Relaxed point defects in WCu2Se4 (I-42m)

Each is one defect in a periodic cell, named by the atoms that it adds and removes. Nearby atoms may have rearranged, and its site needn't be the most stable one. Unless it was free, the lattice is the bulk crystal's, which may come from another functional.

Se in place of one W atom (Cu16Se33W7, charge -1, atomic moments summing to 0.8 μB), loosely relaxed in r2SCAN+rVV10:
56
Lattice="-11.0337 0 0 0 -11.0337 0 -5.5169 -5.5169 10.7983" pbc="T T T"
Cu -8.349 -11.019 0.017
Cu -5.527 -8.283 0.006
Cu -8.288 -5.519 0.009
W -5.521 -5.516 0.008
Cu -2.755 -5.515 0.005
Cu -5.524 -2.75 0.012
Cu -0.018 -2.683 0.022
Se -4.157 -9.707 1.391
Se -6.861 -6.858 1.416
Se -1.325 -6.88 1.39
Se -9.715 -4.169 1.409
Se -4.177 -4.175 1.415
Se -6.865 -1.317 1.411
Se -9.549 -9.524 1.489
Se -1.502 -1.477 1.496
Se -12.455 -9.61 3.946
Se -4.092 -12.48 3.972
Se -9.634 -12.437 3.978
Se -6.915 -9.604 4.017
Se -9.588 -6.942 3.971
Se -4.099 -6.935 3.991
Se -12.466 -4.12 4.015
Se -6.946 -4.091 3.982
W -8.288 -13.781 5.386
Cu -8.285 -11.027 5.393
Cu -2.748 -11.043 5.359
W -13.779 -8.286 5.382
Cu -11.024 -8.283 5.361
W -8.261 -8.265 5.416
Cu -5.504 -8.26 5.434
Cu -8.274 -5.513 5.404
Cu -2.778 -5.528 5.435
Cu -11.041 -2.757 5.393
Cu -5.523 -2.763 5.403
W -2.769 -2.773 5.415
Se -12.457 -12.448 6.806
Se -6.943 -12.446 6.801
Se -9.621 -9.608 6.808
Se -4.072 -9.629 6.803
Se -12.439 -6.957 6.803
Se -6.932 -6.92 6.836
Se -9.62 -4.091 6.805
Se -4.115 -4.1 6.838
Se -7.029 -15.043 9.295
Se -12.394 -15.217 9.399
Se -15.224 -12.372 9.387
Se -9.7 -12.373 9.403
Se -12.38 -9.693 9.401
Se -6.857 -9.671 9.403
Se -15.007 -7.063 9.361
Se -9.695 -6.849 9.394
W -11.034 -16.548 10.797
Cu -5.512 -13.865 10.777
W -5.522 -11.031 10.795
Cu -8.202 -5.522 10.782
Se -5.51 -5.519 10.784

Se in place of one W atom (Cu16Se33W7, charge -3, atomic moments summing to 0.7 μB), loosely relaxed in r2SCAN+rVV10:
56
Lattice="-11.0337 0 0 0 -11.0337 0 -5.5169 -5.5169 10.7983" pbc="T T T"
W -5.501 -5.514 0.047
Cu -2.736 -5.525 0.045
Cu -5.533 -2.746 0.041
W -5.575 -11.025 0.055
Cu -5.541 -8.273 0.056
W -11.015 -5.579 0.061
Cu -8.264 -5.552 0.062
Cu -8.404 -11.004 0.169
Cu -11.012 -8.412 0.172
Se -1.166 -1.187 1.262
Se -4.141 -4.143 1.418
Se -4.216 -9.7 1.473
Se -1.334 -6.867 1.486
Se -6.834 -6.848 1.479
Se -9.682 -4.227 1.479
Se -6.865 -1.342 1.481
Se -9.738 -9.751 1.61
Se -4.079 -12.461 3.948
Se -12.407 -9.638 3.94
Se -6.988 -9.589 3.948
Se -4.085 -6.945 3.918
Se -6.966 -4.064 3.929
Se -9.668 -12.392 3.965
Se -9.618 -6.955 3.972
Se -12.454 -4.07 3.967
W -8.304 -13.752 5.345
Cu -5.505 -8.284 5.337
W -2.739 -8.295 5.326
Cu -11.05 -13.768 5.396
Cu -13.772 -11.041 5.363
Cu -8.306 -11.002 5.393
Cu -11.019 -8.306 5.403
W -8.26 -8.243 5.403
Cu -8.285 -5.487 5.36
Cu -2.761 -5.524 5.357
Cu -5.529 -2.751 5.356
W -2.774 -2.766 5.395
Se -6.877 -6.879 6.746
Se -12.48 -12.459 6.828
Se -6.949 -12.442 6.771
Se -4.077 -9.601 6.771
Se -12.473 -6.959 6.78
Se -9.597 -4.057 6.803
Se -4.131 -4.126 6.777
Se -9.583 -9.585 6.859
Se -7.127 -14.799 9.372
Se -6.8 -9.765 9.404
Se -12.384 -9.709 9.444
Se -14.765 -7.14 9.392
Se -9.761 -6.808 9.404
Se -12.493 -15.195 9.517
Se -15.191 -12.5 9.528
Se -9.685 -12.395 9.455
Se -6.019 -6.046 9.779
Cu -8.342 -16.425 10.761
Cu -16.398 -8.36 10.757

Cu in place of one Se atom (Cu17Se31W8, charge +1), loosely relaxed in r2SCAN+rVV10:
56
Lattice="-11.0337 0 0 0 -11.0337 0 -5.5169 -5.5169 10.7983" pbc="T T T"
W -5.423 -10.929 0.033
Cu -5.424 -8.165 0.025
W -10.969 -5.39 0.02
Cu -8.201 -5.393 0.022
Cu -2.644 -10.923 0.093
Cu -10.937 -2.619 0.093
W -10.883 -10.862 0.209
Cu -10.845 -8.149 0.222
Cu -8.206 -10.726 0.31
Se -6.776 -6.745 1.412
Se -1.329 -6.717 1.394
Se -4.107 -4.07 1.367
Se -6.757 -1.263 1.423
Se -4.106 -9.583 1.455
Se -9.622 -4.098 1.462
Se -1.207 -1.189 1.547
Cu -9.58 -9.363 1.998
Se -9.741 -7.283 3.626
Se -9.675 -12.595 3.942
Se -7.027 -9.868 3.859
Se -12.616 -9.738 3.943
Se -4.173 -6.993 3.942
Se -12.571 -4.155 3.945
Se -6.958 -4.194 3.925
Se -4.219 -12.539 4.025
Cu -8.41 -5.705 5.091
W -8.384 -8.483 5.21
Cu -5.618 -8.411 5.241
Cu -11.127 -8.423 5.259
Cu -11.122 -2.859 5.349
W -8.353 -2.931 5.345
Cu -8.351 -11.214 5.375
Cu -2.882 -11.122 5.422
W -2.855 -8.349 5.363
Cu -2.827 -5.596 5.367
Cu -5.595 -2.885 5.438
W -2.84 -2.839 5.408
Se -7.092 -7.059 6.566
Se -9.725 -4.355 6.637
Se -9.707 -9.741 6.704
Se -12.474 -7.028 6.723
Se -7.067 -12.633 6.828
Se -12.506 -12.531 6.794
Se -4.224 -9.658 6.779
Se -4.143 -4.204 6.834
Se -9.637 -12.276 9.361
Se -12.322 -9.594 9.358
Se -6.736 -9.519 9.393
Se -9.566 -6.713 9.413
Se -12.353 -15.103 9.488
Se -15.145 -12.308 9.471
Se -6.667 -15.083 9.578
Se -15.06 -6.634 9.62
Cu -8.208 -10.889 10.723
Cu -10.956 -8.169 10.747
W -10.97 -10.931 10.77

Cu in place of one Se atom (Cu17Se31W8, charge -1, atomic moments summing to 1.5 μB), relaxed in r2SCAN+rVV10:
56
Lattice="-11.0337 0 0 0 -11.0337 0 -5.5169 -5.5169 10.7983" pbc="T T T"
W -5.511 -11.012 0.032
Cu -2.726 -11.011 0.036
W -11.014 -5.496 0.036
Cu -8.257 -5.489 0.049
W -5.498 -5.495 0.015
Cu -2.73 -5.499 0.017
Cu -11.025 -2.714 0.033
Cu -5.52 -2.729 0.001
Cu -8.291 -10.958 0.116
Cu -10.992 -8.277 0.115
Cu -5.503 -8.258 0.059
Se -1.316 -6.842 1.446
Se -9.685 -4.143 1.441
Se -4.157 -4.14 1.406
Se -6.866 -1.316 1.431
Se -4.162 -9.694 1.451
Se -6.825 -6.817 1.458
Se -1.22 -1.212 1.493
Cu -9.717 -9.677 1.699
Se -9.629 -12.455 3.937
Se -7.003 -9.654 3.891
Se -12.455 -9.644 3.942
Se -9.643 -7.029 3.87
Se -4.097 -6.952 3.935
Se -6.949 -4.104 3.944
Se -4.122 -12.483 3.967
Se -12.483 -4.115 3.965
Cu -5.538 -8.31 5.307
Cu -8.315 -5.55 5.301
Cu -11.052 -2.76 5.35
Cu -8.285 -11.062 5.372
Cu -2.766 -11.059 5.355
Cu -11.048 -8.302 5.365
W -8.299 -8.31 5.357
W -2.765 -8.301 5.354
Cu -2.781 -5.539 5.379
W -8.298 -2.776 5.358
Cu -5.535 -2.787 5.387
W -2.776 -2.778 5.382
Se -4.131 -9.642 6.747
Se -6.941 -6.946 6.727
Se -9.645 -4.143 6.742
Se -12.46 -12.464 6.781
Se -6.964 -12.485 6.795
Se -9.631 -9.641 6.79
Se -12.467 -6.968 6.784
Se -4.108 -4.119 6.8
Se -6.869 -15.164 9.379
Se -9.677 -12.371 9.426
Se -12.37 -9.686 9.399
Se -6.82 -9.674 9.406
Se -15.19 -6.847 9.375
Se -9.681 -6.815 9.411
Se -12.415 -15.171 9.477
Se -15.182 -12.41 9.491
W -16.477 -16.462 10.767

Cu in place of one Se atom (Cu17Se31W8, charge -3), loosely relaxed in r2SCAN+rVV10:
56
Lattice="-11.0337 0 0 0 -11.0337 0 -5.5169 -5.5169 10.7983" pbc="T T T"
W -11.044 -5.415 0.032
W -5.504 -5.422 0.016
Cu -2.747 -5.403 0.004
Cu -5.562 -2.66 0.023
W -5.537 -10.955 0.059
Cu -5.502 -8.188 0.06
Cu -0.111 -8.2 0.119
Cu -8.268 -5.445 0.055
Cu -8.352 -10.861 0.318
Se -4.136 -9.629 1.425
Se -9.69 -4.069 1.43
Se -4.171 -4.061 1.41
Se -1.237 -1.143 1.425
Se -6.813 -6.745 1.463
Se -1.361 -6.734 1.471
Se -6.865 -1.246 1.504
Cu -9.777 -9.401 1.692
Se -9.52 -7.675 3.413
Se -9.614 -12.473 3.949
Se -12.478 -9.745 3.942
Se -12.544 -4.095 3.88
Se -4.183 -12.478 4.047
Se -6.822 -9.725 3.982
Se -4.112 -7.063 3.977
Se -7.003 -4.233 3.965
Cu -10.962 -8.37 5.204
Cu -8.366 -5.676 5.324
Cu -2.762 -5.582 5.3
Cu -11.088 -2.802 5.293
Cu -13.795 -11.1 5.436
Cu -8.226 -11.102 5.399
W -13.734 -8.345 5.374
W -8.193 -8.322 5.403
W -8.344 -2.863 5.36
Cu -5.574 -2.891 5.398
W -2.81 -2.82 5.384
Cu -5.466 -8.436 5.488
Se -12.305 -6.951 6.634
Se -9.734 -4.284 6.661
Se -12.461 -12.559 6.805
Se -7.01 -12.604 6.827
Se -9.604 -9.634 6.785
Se -6.825 -6.976 6.816
Se -4.111 -4.222 6.768
Se -3.973 -9.636 6.904
Se -6.898 -15.123 9.305
Se -9.686 -12.292 9.419
Se -12.389 -9.623 9.406
Se -6.822 -9.591 9.381
Se -9.747 -6.759 9.389
Se -15.155 -6.708 9.374
Se -12.506 -15.1 9.587
Se -15.21 -12.402 9.552
Cu -8.261 -16.464 10.748
W -16.486 -16.349 10.78
Cu -16.491 -8.139 10.779

Cu in place of one Se atom (Cu17Se31W8, charge -2, atomic moments summing to 0.8 μB), loosely relaxed in r2SCAN+rVV10:
56
Lattice="-11.0337 0 0 0 -11.0337 0 -5.5169 -5.5169 10.7983" pbc="T T T"
W -10.95 -10.819 0.031
W -11.045 -5.409 0.033
W -5.503 -5.418 0.011
Cu -5.565 -2.654 0.015
W -5.532 -10.947 0.062
Cu -5.5 -8.183 0.058
Cu -8.269 -5.445 0.058
Cu -0.112 -8.189 0.162
Cu -8.347 -10.845 0.352
Se -4.141 -9.621 1.43
Se -9.691 -4.062 1.422
Se -4.166 -4.052 1.394
Se -1.232 -1.148 1.435
Se -6.806 -6.743 1.464
Se -1.377 -6.702 1.477
Se -6.85 -1.241 1.51
Cu -9.775 -9.367 1.75
Se -9.529 -7.549 3.481
Se -9.614 -12.517 3.936
Se -12.513 -9.741 3.936
Se -6.951 -4.191 3.905
Se -12.548 -4.093 3.892
Se -6.796 -9.79 4.017
Se -4.104 -7.034 3.969
Se -4.177 -12.482 4.054
Cu -10.979 -8.413 5.202
Cu -8.291 -5.673 5.228
Cu -2.757 -5.578 5.321
W -8.332 -2.906 5.331
Cu -11.078 -2.823 5.308
Cu -8.24 -11.174 5.396
Cu -13.807 -11.1 5.449
W -8.226 -8.41 5.354
Cu -5.476 -8.373 5.447
W -13.747 -8.336 5.372
Cu -5.565 -2.891 5.403
W -2.806 -2.819 5.397
Se -12.308 -6.966 6.64
Se -9.71 -4.334 6.622
Se -9.632 -9.712 6.749
Se -6.921 -6.975 6.747
Se -7.031 -12.659 6.831
Se -12.451 -12.555 6.807
Se -4.107 -4.216 6.786
Se -4.009 -9.616 6.881
Se -6.871 -15.1 9.349
Se -9.692 -12.292 9.409
Se -12.393 -9.621 9.406
Se -6.815 -9.587 9.372
Se -15.153 -6.687 9.397
Se -9.732 -6.745 9.404
Se -12.507 -15.099 9.596
Se -15.215 -12.401 9.566
Cu -8.248 -16.445 10.771
Cu -8.267 -10.911 10.779
Cu -16.493 -8.134 10.773

Cu in place of one W atom (Cu17Se32W7, charge -5), relaxed in r2SCAN+rVV10:
56
Lattice="-11.0337 0 0 0 -11.0337 0 -5.5169 -5.5169 10.7983" pbc="T T T"
Cu -11.026 -8.389 0.004
Cu -5.526 -8.293 0.015
Cu -8.294 -5.526 0.01
W -5.523 -5.517 0.027
Cu -2.747 -5.512 0.014
W -0.001 -5.521 0.001
Cu -5.524 -2.746 0.012
W -5.516 -0.004 0.002
Cu -2.645 -0.015 0.005
Se -4.139 -9.723 1.393
Se -6.886 -6.881 1.413
Se -1.317 -6.898 1.393
Se -4.16 -4.151 1.411
Se -9.718 -4.137 1.387
Se -6.902 -1.316 1.39
Se -9.598 -9.64 1.491
Se -1.385 -1.434 1.491
Se -4.075 -6.955 3.924
Se -6.981 -4.051 3.914
Se -4.053 -12.485 3.972
Se -9.7 -12.367 3.993
Se -12.392 -9.678 3.96
Se -6.963 -9.575 3.986
Se -9.582 -6.981 3.975
Se -12.491 -4.068 3.984
W -8.322 -13.744 5.345
W -2.724 -8.308 5.326
Cu -11.061 -13.792 5.413
Cu -13.786 -11.048 5.412
Cu -8.277 -11.005 5.413
Cu -11.018 -8.288 5.412
Cu -5.493 -8.252 5.4
Cu -8.262 -5.494 5.369
Cu -2.778 -5.539 5.401
Cu -5.538 -2.769 5.369
W -8.24 -8.239 5.461
W -2.794 -2.792 5.46
Se -6.959 -12.484 6.815
Se -4.058 -9.563 6.829
Se -12.499 -6.975 6.827
Se -6.877 -6.858 6.823
Se -4.174 -4.155 6.823
Se -9.581 -4.074 6.815
Se -12.475 -12.475 6.869
Se -9.589 -9.591 6.871
Se -6.915 -15.159 9.293
Se -15.154 -6.912 9.27
Se -12.407 -15.231 9.416
Se -15.234 -12.404 9.406
Se -9.69 -12.383 9.425
Se -12.389 -9.688 9.417
Se -6.842 -9.658 9.421
Se -9.67 -6.843 9.411
Cu -5.517 -16.539 10.791
Cu -16.525 -8.159 10.783
Cu -13.908 -5.539 10.784

Cu in place of one W atom (Cu17Se32W7, charge -3), relaxed in r2SCAN+rVV10:
56
Lattice="-11.0337 0 0 0 -11.0337 0 -5.5169 -5.5169 10.7983" pbc="T T T"
Cu -10.898 -2.708 0.001
Cu -8.33 -0.14 0
W -5.473 -11.049 0.06
Cu -5.507 -8.299 0.054
W -11.02 -5.566 0.058
Cu -8.268 -5.565 0.075
W -5.505 -5.53 0.071
Cu -2.74 -5.532 0.053
Cu -5.479 -2.761 0.079
Se -10.087 -10.184 1.356
Se -4.077 -9.706 1.403
Se -1.334 -6.963 1.401
Se -0.855 -0.951 1.357
Se -6.842 -6.893 1.478
Se -9.696 -4.218 1.472
Se -4.144 -4.19 1.475
Se -6.822 -1.334 1.477
Se -4.117 -6.914 3.949
Se -9.691 -12.378 4.024
Se -4.141 -12.428 4.007
Se -12.444 -9.622 3.966
Se -6.978 -9.581 4
Se -9.637 -6.894 4.005
Se -12.486 -4.051 3.995
Se -7 -4.031 4.003
W -2.764 -8.267 5.339
Cu -11.087 -13.75 5.427
Cu -5.565 -13.76 5.432
W -2.809 -13.776 5.424
W -8.338 -13.73 5.433
Cu -8.317 -10.981 5.426
Cu -2.793 -11.008 5.409
Cu -11.058 -8.241 5.407
W -8.289 -8.224 5.426
Cu -5.535 -8.234 5.398
Cu -8.305 -5.469 5.429
Cu -2.796 -5.495 5.395
Se -6.987 -12.402 6.845
Se -4.089 -9.538 6.822
Se -12.524 -6.94 6.818
Se -6.933 -6.882 6.825
Se -4.15 -4.101 6.824
Se -9.665 -4.049 6.843
Se -12.515 -12.433 6.855
Se -9.633 -9.552 6.855
Se -7.002 -15.071 9.091
Se -14.872 -7.2 9.269
Se -9.699 -12.373 9.441
Se -12.413 -15.252 9.493
Se -15.2 -12.463 9.48
Se -12.371 -9.697 9.484
Se -6.821 -9.658 9.494
Se -9.613 -6.867 9.481
Cu -5.445 -5.587 9.894
Cu -8.105 -16.469 10.726
Cu -5.602 -13.967 10.725

Cu in place of one W atom (Cu17Se32W7, charge -4, atomic moments summing to 0.8 μB), relaxed in r2SCAN+rVV10:
56
Lattice="-11.0337 0 0 0 -11.0337 0 -5.5169 -5.5169 10.7983" pbc="T T T"
Cu -11.021 -8.387 0.002
Cu -5.526 -8.295 0.022
W -11.029 -5.526 0.005
Cu -8.285 -5.533 0.012
W -5.517 -5.521 0.02
Cu -2.743 -5.515 0.025
Cu -5.511 -2.755 0.012
W -5.511 -0.009 0.005
Cu -2.649 -0.023 0.005
Se -4.139 -9.723 1.395
Se -6.873 -6.875 1.421
Se -1.312 -6.898 1.398
Se -9.704 -4.153 1.392
Se -4.164 -4.165 1.422
Se -6.885 -1.332 1.394
Se -9.7 -9.755 1.481
Se -1.273 -1.331 1.483
Se -4.082 -6.948 3.921
Se -6.983 -4.047 3.927
Se -4.092 -12.463 3.989
Se -9.695 -12.372 4.005
Se -12.404 -9.665 3.972
Se -6.952 -9.585 3.991
Se -9.603 -6.943 3.99
Se -12.481 -4.08 3.99
W -2.735 -8.297 5.333
Cu -11.064 -13.789 5.417
W -8.321 -13.744 5.364
Cu -13.801 -11.039 5.421
Cu -8.281 -11.002 5.416
Cu -11.026 -8.273 5.418
W -8.25 -8.237 5.43
Cu -5.498 -8.243 5.391
Cu -8.265 -5.485 5.381
Cu -2.788 -5.533 5.392
Cu -5.547 -2.766 5.384
W -2.796 -2.781 5.43
Se -6.962 -12.47 6.821
Se -4.071 -9.556 6.827
Se -12.505 -6.962 6.823
Se -6.894 -6.874 6.813
Se -9.591 -4.07 6.823
Se -4.158 -4.138 6.814
Se -12.488 -12.476 6.854
Se -9.588 -9.578 6.856
Se -6.941 -15.134 9.282
Se -15.108 -6.961 9.279
Se -12.408 -15.232 9.42
Se -15.226 -12.414 9.412
Se -9.683 -12.388 9.429
Se -12.383 -9.691 9.414
Se -6.842 -9.662 9.424
Se -9.657 -6.849 9.415
Cu -5.514 -5.516 10.692
Cu -16.527 -8.186 10.788
Cu -13.883 -5.545 10.789

Cu in place of one W atom (Cu17Se32W7, charge -2, atomic moments summing to 0.8 μB), relaxed in r2SCAN+rVV10:
56
Lattice="-11.0337 0 0 0 -11.0337 0 -5.5169 -5.5169 10.7983" pbc="T T T"
Cu -10.948 -2.716 0.029
Cu -8.32 -0.088 0.027
W -5.477 -11.047 0.056
Cu -5.506 -8.297 0.056
W -11.022 -5.559 0.057
Cu -8.267 -5.551 0.062
W -5.503 -5.534 0.061
Cu -2.742 -5.534 0.054
Cu -5.49 -2.765 0.062
Se -10.086 -10.135 1.32
Se -0.902 -0.953 1.324
Se -4.097 -9.706 1.415
Se -1.332 -6.938 1.417
Se -6.846 -6.887 1.471
Se -9.696 -4.214 1.467
Se -4.152 -4.188 1.468
Se -6.823 -1.337 1.47
Se -9.668 -12.4 3.999
Se -4.125 -12.428 3.995
Se -12.459 -9.608 4.004
Se -6.969 -9.585 3.995
Se -9.637 -6.91 3.996
Se -4.11 -6.922 3.974
Se -12.484 -4.063 3.992
Se -6.983 -4.052 4.003
Cu -11.075 -13.757 5.409
Cu -5.553 -13.757 5.416
W -2.796 -13.774 5.413
W -8.324 -13.744 5.417
Cu -8.312 -10.993 5.411
Cu -2.789 -11.013 5.417
W -2.772 -8.26 5.39
Cu -11.053 -8.245 5.416
W -8.292 -8.238 5.415
Cu -5.539 -8.241 5.402
Cu -8.309 -5.482 5.418
Cu -2.792 -5.492 5.401
Se -12.497 -12.441 6.842
Se -6.978 -12.414 6.828
Se -9.627 -9.57 6.843
Se -4.112 -9.575 6.82
Se -12.489 -6.918 6.817
Se -6.947 -6.895 6.821
Se -9.654 -4.056 6.828
Se -4.139 -4.085 6.82
Se -7.002 -15.066 9.152
Se -14.894 -7.177 9.332
Se -9.69 -12.383 9.442
Se -12.403 -15.24 9.484
Se -15.204 -12.447 9.474
Se -12.359 -9.711 9.459
Se -6.832 -9.667 9.488
Se -9.622 -6.866 9.474
Cu -5.441 -5.594 9.919
Cu -8.136 -16.477 10.744
Cu -5.594 -13.93 10.745

W in place of one Se atom (Cu16Se31W9, charge +2, atomic moments summing to 1.7 μB), loosely relaxed in r2SCAN+rVV10:
56
Lattice="-11.0337 0 0 0 -11.0337 0 -5.5169 -5.5169 10.7983" pbc="T T T"
W -5.442 -10.935 0.059
Cu -2.652 -10.943 0.072
Cu -5.406 -8.162 0.074
W -10.933 -5.455 0.053
Cu -8.153 -5.404 0.093
Cu -10.931 -2.67 0.08
W -10.923 -10.936 0.628
Cu -8.236 -10.65 0.874
Cu -10.653 -8.24 0.866
Se -4 -4.018 1.206
Se -1.419 -6.626 1.411
Se -6.613 -1.404 1.439
Se -4.101 -9.616 1.481
Se -6.657 -6.669 1.466
Se -9.625 -4.122 1.495
Se -1.456 -1.464 1.469
W -9.983 -9.958 2.952
Se -7.373 -9.843 3.372
Se -9.878 -7.335 3.398
Se -9.847 -12.464 3.802
Se -12.483 -9.841 3.809
Se -4.067 -6.978 3.791
Se -7.004 -4.07 3.793
Se -4.181 -12.578 3.949
Se -12.567 -4.182 3.974
W -8.401 -8.383 5.037
Cu -5.549 -8.35 5.046
Cu -8.396 -5.537 5.05
Cu -8.395 -11.064 5.21
Cu -11.081 -8.402 5.237
W -2.799 -8.386 5.196
W -8.387 -2.778 5.189
Cu -2.806 -11.156 5.305
Cu -11.154 -2.776 5.319
Cu -2.854 -5.624 5.372
Cu -5.62 -2.858 5.355
W -2.869 -2.869 5.404
Se -7.012 -6.986 6.304
Se -4.25 -9.695 6.536
Se -9.689 -4.209 6.558
Se -7.102 -12.492 6.65
Se -9.586 -9.599 6.683
Se -12.515 -7.118 6.677
Se -12.556 -12.536 6.805
Se -4.229 -4.225 6.795
Se -9.637 -12.333 9.311
Se -12.339 -9.634 9.322
Se -6.563 -9.608 9.272
Se -9.607 -6.593 9.298
Se -12.513 -15.085 9.735
Se -15.069 -12.525 9.756
Se -6.516 -14.973 9.976
Se -14.949 -6.536 9.998
Cu -8.153 -10.885 10.559
Cu -10.903 -8.165 10.597
W -10.916 -10.924 10.707

W in place of one Se atom (Cu16Se31W9, charge +4, atomic moments summing to 1.6 μB), loosely relaxed in r2SCAN+rVV10:
56
Lattice="-11.0337 0 0 0 -11.0337 0 -5.5169 -5.5169 10.7983" pbc="T T T"
Cu -5.414 -8.166 0.046
W -10.937 -5.457 0.039
W -5.454 -10.929 0.057
Cu -2.673 -10.922 0.09
Cu -8.152 -5.411 0.084
Cu -10.94 -2.681 0.105
W -10.949 -10.95 0.707
Cu -8.239 -10.593 0.915
Cu -10.575 -8.239 0.916
Se -4.008 -4.023 1.188
Se -1.432 -6.639 1.377
Se -6.628 -1.416 1.413
Se -4.139 -9.618 1.507
Se -6.639 -6.654 1.451
Se -9.645 -4.153 1.516
Se -1.501 -1.49 1.473
W -9.979 -9.967 3.048
Se -7.362 -9.857 3.36
Se -9.874 -7.333 3.375
Se -9.869 -12.452 3.807
Se -12.464 -9.864 3.809
Se -4.054 -6.976 3.791
Se -6.996 -4.077 3.79
Se -4.184 -12.589 3.939
Se -12.572 -4.2 3.966
W -8.386 -8.374 5.012
Cu -5.527 -8.318 5.072
Cu -8.37 -5.536 5.062
Cu -8.401 -11.064 5.199
Cu -11.071 -8.394 5.212
W -2.789 -8.392 5.191
W -8.388 -2.782 5.171
Cu -2.815 -11.167 5.291
Cu -11.161 -2.798 5.305
Cu -2.847 -5.633 5.38
Cu -5.625 -2.856 5.357
W -2.873 -2.88 5.392
Se -7.018 -6.993 6.314
Se -4.239 -9.697 6.531
Se -9.686 -4.21 6.543
Se -7.106 -12.485 6.631
Se -9.58 -9.586 6.659
Se -12.5 -7.128 6.669
Se -12.556 -12.542 6.782
Se -4.228 -4.228 6.787
Se -9.654 -12.325 9.271
Se -12.342 -9.634 9.296
Se -6.551 -9.6 9.265
Se -9.603 -6.56 9.297
Se -12.525 -15.08 9.724
Se -15.07 -12.52 9.732
Se -6.483 -14.947 10.071
Se -14.947 -6.507 10.089
Cu -8.154 -10.897 10.534
Cu -10.903 -8.161 10.578
W -10.918 -10.917 10.679

W in place of one Se atom (Cu16Se31W9, charge +6), relaxed in r2SCAN+rVV10:
56
Lattice="-11.0337 0 0 0 -11.0337 0 -5.5169 -5.5169 10.7983" pbc="T T T"
Cu -5.433 -8.178 0.041
W -10.949 -5.458 0.019
W -5.478 -10.937 0.069
Cu -2.696 -10.927 0.109
Cu -8.172 -5.432 0.052
Cu -10.958 -2.682 0.102
W -10.978 -10.952 0.761
Cu -8.273 -10.571 0.941
Cu -10.556 -8.246 0.944
Se -4.037 -4.049 1.191
Se -6.661 -6.655 1.446
Se -1.444 -6.65 1.355
Se -6.671 -1.423 1.409
Se -4.18 -9.631 1.535
Se -9.657 -4.164 1.503
Se -1.533 -1.514 1.471
W -9.998 -9.973 3.112
Se -7.371 -9.848 3.348
Se -9.88 -7.341 3.362
Se -9.847 -12.445 3.778
Se -12.45 -9.844 3.783
Se -4.035 -6.965 3.808
Se -6.971 -4.068 3.789
Se -4.162 -12.59 3.903
Se -12.526 -4.233 3.96
W -8.384 -8.368 5.01
Cu -5.512 -8.299 5.087
Cu -8.299 -5.508 5.097
Cu -8.389 -11.058 5.196
Cu -11.069 -8.377 5.217
W -2.783 -8.384 5.206
W -8.357 -2.77 5.172
Cu -2.813 -11.173 5.272
W -2.835 -2.876 5.35
Cu -11.129 -2.813 5.299
Cu -5.599 -2.837 5.348
Cu -2.808 -5.63 5.398
Se -7.019 -7.017 6.345
Se -4.231 -9.702 6.519
Se -9.638 -4.191 6.548
Se -7.074 -12.461 6.615
Se -12.499 -12.502 6.711
Se -9.578 -9.583 6.652
Se -12.494 -7.139 6.696
Se -4.184 -4.199 6.773
Se -9.681 -12.337 9.255
Se -12.353 -9.646 9.278
Se -6.568 -9.599 9.255
Se -9.62 -6.569 9.319
Se -12.539 -15.091 9.723
Se -15.098 -12.529 9.703
Se -6.494 -14.935 10.126
Se -14.978 -6.469 10.111
Cu -8.171 -10.924 10.525
Cu -10.943 -8.177 10.598
W -10.939 -10.929 10.668

W in place of one Se atom (Cu16Se31W9, charge -2), loosely relaxed in r2SCAN+rVV10:
56
Lattice="-11.0337 0 0 0 -11.0337 0 -5.5169 -5.5169 10.7983" pbc="T T T"
W -5.477 -10.96 0.063
Cu -2.683 -11.019 0.08
Cu -5.428 -8.19 0.066
W -10.956 -5.469 0.062
Cu -8.184 -5.423 0.067
Cu -11.027 -2.671 0.051
W -10.928 -10.916 0.635
Cu -8.268 -10.79 0.707
Cu -10.782 -8.252 0.733
Se -4.041 -4.049 1.242
Se -9.64 -4.094 1.45
Se -4.117 -9.65 1.472
Se -6.701 -6.703 1.454
Se -1.373 -6.63 1.501
Se -1.47 -1.477 1.535
Se -6.659 -1.39 1.474
W -9.866 -9.874 2.717
Se -7.378 -9.71 3.47
Se -9.712 -7.374 3.472
Se -9.799 -12.374 3.76
Se -12.366 -9.791 3.765
Se -4.068 -7.004 3.793
Se -7.019 -4.073 3.793
Se -4.171 -12.564 3.944
Se -12.576 -4.163 3.95
Cu -5.522 -8.35 5.133
Cu -8.358 -5.521 5.137
Cu -2.721 -11.135 5.239
Cu -8.377 -11.011 5.234
Cu -11.008 -8.377 5.238
W -2.721 -8.399 5.177
Cu -11.142 -2.72 5.249
W -8.406 -2.726 5.176
W -8.326 -8.327 5.268
Cu -2.864 -5.618 5.347
Cu -5.62 -2.865 5.336
W -2.867 -2.86 5.391
Se -6.909 -6.905 6.479
Se -7.08 -12.463 6.633
Se -4.155 -9.708 6.554
Se -12.461 -7.08 6.643
Se -9.715 -4.158 6.561
Se -12.541 -12.533 6.777
Se -9.611 -9.617 6.78
Se -4.222 -4.217 6.786
Se -9.633 -12.362 9.347
Se -6.644 -9.666 9.293
Se -12.35 -9.646 9.332
Se -9.658 -6.641 9.307
Se -12.519 -15.106 9.703
Se -15.101 -12.535 9.74
Se -15.076 -6.602 9.847
Se -6.638 -15.034 9.888
Cu -8.174 -10.95 10.647
Cu -10.944 -8.18 10.643
W -10.941 -10.948 10.722
